Relaxed structures from a DFT study of the reaction SiH2Cl2(g) → SiH2Cl* + Cl* (dissociative adsorption) at the two atoms of one dimer (bare Ge and bare Ge) on otherwise H-covered Si0.75Ge0.25(001)-2×1, strained to the lattice of Si (−1.0%)

They can include metastable forms and reference structures, such as a clean host or a free molecule. Learned potentials proposed many of the starting structures, and made any amorphous part.

A slab (Cl2Ge29H48Si84), relaxed in r2SCAN+rVV10 with the first 64 atoms held:
163
Lattice="15.3748 0 0 0 15.3748 0 0 0 27.5" pbc="T T F"
H 1.922 0.796 6.033
H 5.766 0.796 6.033
H 9.609 0.796 6.033
H 13.453 0.758 6
H 1.922 3.047 6.033
H 5.766 3.047 6.033
H 9.609 3.047 6.033
H 13.453 3.085 6
H 1.922 4.64 6.033
H 5.766 4.64 6.033
H 9.609 4.602 6
H 13.453 4.602 6
H 1.922 6.891 6.033
H 5.766 6.891 6.033
H 9.609 6.929 6
H 13.453 6.929 6
H 1.922 8.446 6
H 5.766 8.483 6.033
H 9.609 8.483 6.033
H 13.453 8.483 6.033
H 5.766 10.735 6.033
H 9.609 10.735 6.033
H 13.453 10.735 6.033
H 1.922 10.773 6
H 1.922 12.327 6.033
H 5.766 12.327 6.033
H 9.609 12.327 6.033
H 13.453 12.327 6.033
H 1.922 14.579 6.033
H 5.766 14.579 6.033
H 9.609 14.579 6.033
H 13.453 14.579 6.033
Si 1.922 1.922 7.009
Si 5.766 1.922 7.009
Si 9.609 1.922 7.009
Ge 13.453 1.922 7.009
Si 1.922 5.766 7.009
Si 5.766 5.766 7.009
Ge 9.609 5.766 7.009
Ge 13.453 5.766 7.009
Ge 1.922 9.609 7.009
Si 5.766 9.609 7.009
Si 9.609 9.609 7.009
Si 13.453 9.609 7.009
Si 1.922 13.453 7.009
Si 5.766 13.453 7.009
Si 9.609 13.453 7.009
Si 13.453 13.453 7.009
Si 0 1.922 8.391
Ge 3.844 1.922 8.391
Si 7.687 1.922 8.391
Si 11.531 1.922 8.391
Ge 0 5.766 8.391
Si 3.844 5.766 8.391
Si 7.687 5.766 8.391
Si 11.531 5.766 8.391
Si 0 9.609 8.391
Si 3.844 9.609 8.391
Si 7.687 9.609 8.391
Si 11.531 9.609 8.391
Ge 0 13.453 8.391
Ge 3.844 13.453 8.391
Si 7.687 13.453 8.391
Si 11.531 13.453 8.391
Si 7.636 3.849 9.743
Si 11.578 3.844 9.74
Si 7.677 11.531 9.738
Si 11.545 11.531 9.741
Si 7.654 -0.001 9.757
Si 15.346 0.025 9.778
Si 15.349 3.818 9.775
Si 3.863 3.869 9.772
Si 0.007 7.712 9.764
Si 3.868 7.689 9.753
Ge 7.647 7.684 9.796
Ge 11.54 7.688 9.78
Si 0 11.506 9.762
Si 3.86 11.507 9.765
Ge 3.871 15.371 9.841
Ge 11.562 15.373 9.792
Si 9.608 11.537 11.04
Si 1.882 0.006 11.107
Si 1.917 3.844 11.063
Ge 9.609 3.852 11.068
Si 1.934 7.691 11.063
Si 9.604 7.695 11.129
Si 1.929 11.521 11.066
Si 9.574 15.371 11.077
Si 13.484 0.006 11.24
Si 13.45 3.803 11.193
Si 5.758 3.853 11.187
Si 5.722 7.688 11.221
Ge 13.492 7.712 11.24
Ge 5.777 11.543 11.219
Ge 13.46 11.538 11.21
Si 5.804 15.351 11.242
Si 1.908 1.937 12.401
Si 9.597 1.9 12.405
Si 1.909 5.764 12.386
Si 1.925 9.605 12.397
Si 9.582 9.636 12.4
Si 1.92 13.443 12.395
Si 9.589 13.445 12.374
Si 9.594 5.787 12.455
Ge 5.735 1.93 12.632
Si 13.422 1.918 12.626
Si 13.492 13.475 12.635
Ge 13.474 5.723 12.66
Ge 5.749 5.762 12.654
Ge 5.791 9.581 12.696
Si 13.473 9.629 12.674
Si 5.783 13.468 12.664
Ge 0.07 1.936 13.929
Si 11.411 1.903 13.877
Si 3.695 1.95 13.902
Si 11.437 5.707 13.934
Si 0.14 5.762 13.924
Si 3.694 5.762 13.901
Si 0.119 9.615 13.904
Si 3.714 9.58 13.913
Si 11.434 9.67 13.86
Si 0.117 13.439 13.9
Si 7.808 13.432 13.897
Si 3.742 13.455 13.875
Ge 11.442 13.456 13.891
Ge 7.787 1.897 13.954
Ge 7.798 5.874 14.021
Si 7.844 9.552 13.974
Ge 10.522 7.71 14.864
Si 10.815 0.013 15.14
Si 10.837 3.794 15.143
Si 3.127 3.856 15.143
Si 0.713 7.696 15.128
Si 3.114 7.673 15.136
Si 0.692 11.529 15.138
Si 8.388 11.52 15.124
Si 10.79 11.524 15.14
Si 0.688 15.345 15.143
Ge 3.128 0.001 15.154
Si 0.731 3.869 15.175
Ge 8.405 3.855 15.239
Ge 3.136 11.53 15.158
Si 8.416 15.316 15.157
Ge 8.145 7.764 15.634
H 13.474 5.73 16.423
H 11.381 0.017 16.522
H 11.455 3.753 16.502
H 3.699 3.855 16.522
H 0.168 7.702 16.518
H 3.655 7.663 16.527
H 0.135 11.526 16.523
H 11.363 11.507 16.518
H 7.866 11.555 16.523
H 0.141 15.331 16.532
H 0.186 3.883 16.567
H 3.699 11.551 16.586
H 7.882 15.292 16.55
H 3.698 15.369 16.58
H 7.907 3.812 16.692
Cl 12.339 8.245 17.232
Si 12.928 6.311 17.662
H 11.744 5.61 18.181
Cl 14.371 6.353 19.092

A slab (Cl2Ge29H48Si84), relaxed in r2SCAN+rVV10 with the first 64 atoms held:
163
Lattice="15.3748 0 0 0 15.3748 0 0 0 27.5" pbc="T T F"
H 1.922 0.796 6.033
H 5.766 0.796 6.033
H 9.609 0.796 6.033
H 13.453 0.758 6
H 1.922 3.047 6.033
H 5.766 3.047 6.033
H 9.609 3.047 6.033
H 13.453 3.085 6
H 1.922 4.64 6.033
H 5.766 4.64 6.033
H 9.609 4.602 6
H 13.453 4.602 6
H 1.922 6.891 6.033
H 5.766 6.891 6.033
H 9.609 6.929 6
H 13.453 6.929 6
H 1.922 8.446 6
H 5.766 8.483 6.033
H 9.609 8.483 6.033
H 13.453 8.483 6.033
H 5.766 10.735 6.033
H 9.609 10.735 6.033
H 13.453 10.735 6.033
H 1.922 10.773 6
H 1.922 12.327 6.033
H 5.766 12.327 6.033
H 9.609 12.327 6.033
H 13.453 12.327 6.033
H 1.922 14.579 6.033
H 5.766 14.579 6.033
H 9.609 14.579 6.033
H 13.453 14.579 6.033
Si 1.922 1.922 7.009
Si 5.766 1.922 7.009
Si 9.609 1.922 7.009
Ge 13.453 1.922 7.009
Si 1.922 5.766 7.009
Si 5.766 5.766 7.009
Ge 9.609 5.766 7.009
Ge 13.453 5.766 7.009
Ge 1.922 9.609 7.009
Si 5.766 9.609 7.009
Si 9.609 9.609 7.009
Si 13.453 9.609 7.009
Si 1.922 13.453 7.009
Si 5.766 13.453 7.009
Si 9.609 13.453 7.009
Si 13.453 13.453 7.009
Si 0 1.922 8.391
Ge 3.844 1.922 8.391
Si 7.687 1.922 8.391
Si 11.531 1.922 8.391
Ge 0 5.766 8.391
Si 3.844 5.766 8.391
Si 7.687 5.766 8.391
Si 11.531 5.766 8.391
Si 0 9.609 8.391
Si 3.844 9.609 8.391
Si 7.687 9.609 8.391
Si 11.531 9.609 8.391
Ge 0 13.453 8.391
Ge 3.844 13.453 8.391
Si 7.687 13.453 8.391
Si 11.531 13.453 8.391
Si 7.632 3.847 9.741
Si 11.577 3.844 9.739
Si 7.679 11.53 9.74
Si 11.546 11.531 9.74
Si 7.656 0 9.759
Si 15.346 0.025 9.779
Si 15.349 3.817 9.774
Si 3.861 3.869 9.772
Si 0.007 7.713 9.763
Si 3.868 7.689 9.753
Ge 7.647 7.685 9.796
Ge 11.54 7.688 9.78
Si 0.001 11.506 9.762
Si 3.86 11.507 9.765
Ge 3.872 15.371 9.841
Ge 11.562 15.373 9.793
Si 9.612 11.534 11.043
Si 1.883 0.006 11.106
Si 1.916 3.844 11.063
Ge 9.605 3.846 11.062
Si 1.934 7.691 11.062
Si 9.604 7.693 11.128
Si 1.93 11.521 11.066
Si 9.576 15.372 11.081
Si 13.483 0.008 11.242
Si 13.449 3.803 11.192
Si 5.756 3.853 11.187
Si 5.722 7.687 11.221
Ge 13.492 7.713 11.238
Ge 5.777 11.543 11.219
Ge 13.46 11.54 11.21
Si 5.806 15.353 11.244
Si 1.909 1.938 12.4
Si 9.602 1.902 12.411
Si 1.906 5.765 12.386
Si 9.589 5.779 12.443
Si 1.927 9.605 12.397
Si 9.59 9.633 12.404
Si 1.921 13.443 12.395
Si 9.59 13.444 12.375
Ge 5.738 1.932 12.635
Si 13.419 1.92 12.629
Si 13.493 13.476 12.635
Ge 13.472 5.723 12.654
Ge 5.746 5.761 12.655
Ge 5.791 9.581 12.695
Si 13.475 9.63 12.674
Si 5.784 13.469 12.664
Ge 0.07 1.937 13.927
Si 11.413 1.916 13.89
Si 3.695 1.952 13.902
Si 11.428 5.703 13.912
Si 0.134 5.763 13.921
Si 3.69 5.763 13.901
Si 0.12 9.614 13.903
Si 3.714 9.578 13.915
Si 11.442 9.67 13.872
Si 0.117 13.44 13.899
Si 7.809 13.433 13.899
Si 3.743 13.457 13.874
Ge 11.444 13.459 13.893
Ge 7.791 1.903 13.958
Ge 7.799 5.868 14.016
Si 7.846 9.554 13.969
Ge 10.535 7.699 14.859
Si 10.816 0.018 15.142
Si 3.122 3.857 15.143
Si 0.703 7.694 15.13
Si 3.106 7.673 15.137
Si 0.694 11.53 15.135
Si 8.389 11.519 15.122
Si 10.792 11.527 15.143
Si 0.688 15.346 15.142
Ge 3.128 0.002 15.153
Si 10.85 3.812 15.162
Si 0.724 3.871 15.174
Ge 8.415 3.858 15.247
Ge 3.137 11.531 15.157
Si 8.417 15.319 15.157
Ge 8.146 7.763 15.616
H 11.379 0.014 16.525
H 11.479 3.807 16.515
H 3.694 3.856 16.522
H 0.147 7.694 16.517
H 3.649 7.663 16.528
H 0.138 11.527 16.521
H 7.867 11.549 16.522
H 11.357 11.512 16.526
H 0.142 15.331 16.531
H 0.176 3.886 16.562
H 3.698 11.552 16.586
H 7.883 15.292 16.551
H 3.697 15.369 16.579
H 7.898 3.812 16.693
Cl 12.177 7.789 17.247
H 9.702 8.734 18.375
Cl 9.841 5.856 18.65
Si 10.694 7.697 18.693
H 11.375 7.891 19.983

A slab (Cl2Ge29H48Si84), relaxed in r2SCAN+rVV10 with the first 64 atoms held:
163
Lattice="15.3748 0 0 0 15.3748 0 0 0 27.5" pbc="T T F"
H 1.922 0.796 6.033
H 5.766 0.796 6.033
H 9.609 0.796 6.033
H 13.453 0.758 6
H 1.922 3.047 6.033
H 5.766 3.047 6.033
H 9.609 3.047 6.033
H 13.453 3.085 6
H 1.922 4.64 6.033
H 5.766 4.64 6.033
H 9.609 4.602 6
H 13.453 4.602 6
H 1.922 6.891 6.033
H 5.766 6.891 6.033
H 9.609 6.929 6
H 13.453 6.929 6
H 1.922 8.446 6
H 5.766 8.483 6.033
H 9.609 8.483 6.033
H 13.453 8.483 6.033
H 5.766 10.735 6.033
H 9.609 10.735 6.033
H 13.453 10.735 6.033
H 1.922 10.773 6
H 1.922 12.327 6.033
H 5.766 12.327 6.033
H 9.609 12.327 6.033
H 13.453 12.327 6.033
H 1.922 14.579 6.033
H 5.766 14.579 6.033
H 9.609 14.579 6.033
H 13.453 14.579 6.033
Si 1.922 1.922 7.009
Si 5.766 1.922 7.009
Si 9.609 1.922 7.009
Ge 13.453 1.922 7.009
Si 1.922 5.766 7.009
Si 5.766 5.766 7.009
Ge 9.609 5.766 7.009
Ge 13.453 5.766 7.009
Ge 1.922 9.609 7.009
Si 5.766 9.609 7.009
Si 9.609 9.609 7.009
Si 13.453 9.609 7.009
Si 1.922 13.453 7.009
Si 5.766 13.453 7.009
Si 9.609 13.453 7.009
Si 13.453 13.453 7.009
Si 0 1.922 8.391
Ge 3.844 1.922 8.391
Si 7.687 1.922 8.391
Si 11.531 1.922 8.391
Ge 0 5.766 8.391
Si 3.844 5.766 8.391
Si 7.687 5.766 8.391
Si 11.531 5.766 8.391
Si 0 9.609 8.391
Si 3.844 9.609 8.391
Si 7.687 9.609 8.391
Si 11.531 9.609 8.391
Ge 0 13.453 8.391
Ge 3.844 13.453 8.391
Si 7.687 13.453 8.391
Si 11.531 13.453 8.391
Si 7.633 3.849 9.742
Si 11.578 3.844 9.738
Si 7.681 11.529 9.742
Si 11.547 11.531 9.741
Si 7.652 0 9.755
Ge 11.561 -0.001 9.792
Si 15.347 0.025 9.777
Si 15.348 3.818 9.774
Si 3.861 3.868 9.77
Si 0.007 7.713 9.764
Si 3.868 7.69 9.754
Ge 7.649 7.686 9.799
Ge 11.54 7.689 9.782
Si 0 11.505 9.763
Si 3.86 11.507 9.764
Ge 3.871 15.371 9.841
Si 9.615 11.531 11.046
Si 1.882 0.006 11.107
Si 1.916 3.844 11.062
Ge 9.609 3.848 11.062
Si 1.935 7.691 11.062
Si 9.606 7.695 11.134
Si 1.93 11.521 11.066
Si 9.571 15.373 11.074
Si 13.485 0.008 11.236
Si 13.449 3.804 11.192
Si 5.755 3.85 11.184
Si 5.723 7.687 11.223
Ge 13.491 7.714 11.242
Ge 5.777 11.544 11.218
Ge 13.46 11.537 11.212
Si 5.805 15.353 11.244
Si 1.908 1.937 12.4
Si 9.596 1.901 12.405
Si 1.905 5.765 12.384
Si 9.593 5.781 12.449
Si 1.926 9.605 12.396
Si 9.595 9.632 12.419
Si 1.92 13.443 12.394
Si 9.585 13.447 12.367
Ge 5.737 1.932 12.635
Si 13.421 1.918 12.624
Si 13.494 13.477 12.63
Ge 13.47 5.724 12.658
Ge 5.741 5.757 12.651
Ge 5.788 9.584 12.696
Si 13.472 9.629 12.681
Si 5.783 13.469 12.665
Ge 0.069 1.937 13.926
Si 11.411 1.909 13.874
Si 3.694 1.952 13.903
Si 11.435 5.706 13.934
Si 0.136 5.763 13.92
Si 3.688 5.762 13.901
Si 0.121 9.614 13.904
Si 3.712 9.579 13.916
Si 11.451 9.67 13.906
Si 0.116 13.44 13.898
Si 7.809 13.433 13.897
Si 3.741 13.457 13.874
Ge 11.441 13.465 13.874
Ge 7.789 1.901 13.959
Ge 7.792 5.855 14.008
Si 7.84 9.565 13.974
Ge 10.494 7.698 14.844
Si 10.818 0.016 15.134
Si 3.12 3.857 15.142
Si 0.701 7.693 15.132
Si 3.105 7.673 15.137
Si 0.692 11.53 15.136
Si 8.393 11.526 15.132
Si 10.795 11.549 15.141
Si 0.686 15.346 15.142
Ge 3.126 0.002 15.154
Si 10.85 3.796 15.151
Si 0.723 3.871 15.173
Ge 3.135 11.531 15.158
Si 8.42 15.317 15.156
Ge 8.418 3.855 15.25
Ge 8.132 7.754 15.595
H 11.388 0.011 16.514
H 11.49 3.755 16.497
H 3.693 3.857 16.521
H 0.143 7.693 16.517
H 3.65 7.661 16.527
H 0.137 11.528 16.521
H 7.869 11.564 16.53
H 11.381 11.586 16.511
H 0.14 15.331 16.53
H 0.175 3.886 16.561
H 3.698 11.553 16.586
H 7.888 15.289 16.55
H 3.696 15.369 16.579
H 7.913 3.825 16.702
Cl 10.749 6.053 18.195
Cl 10.548 9.381 18.3
H 8.436 7.556 19.044
Si 9.899 7.643 19.161
H 10.37 7.625 20.557
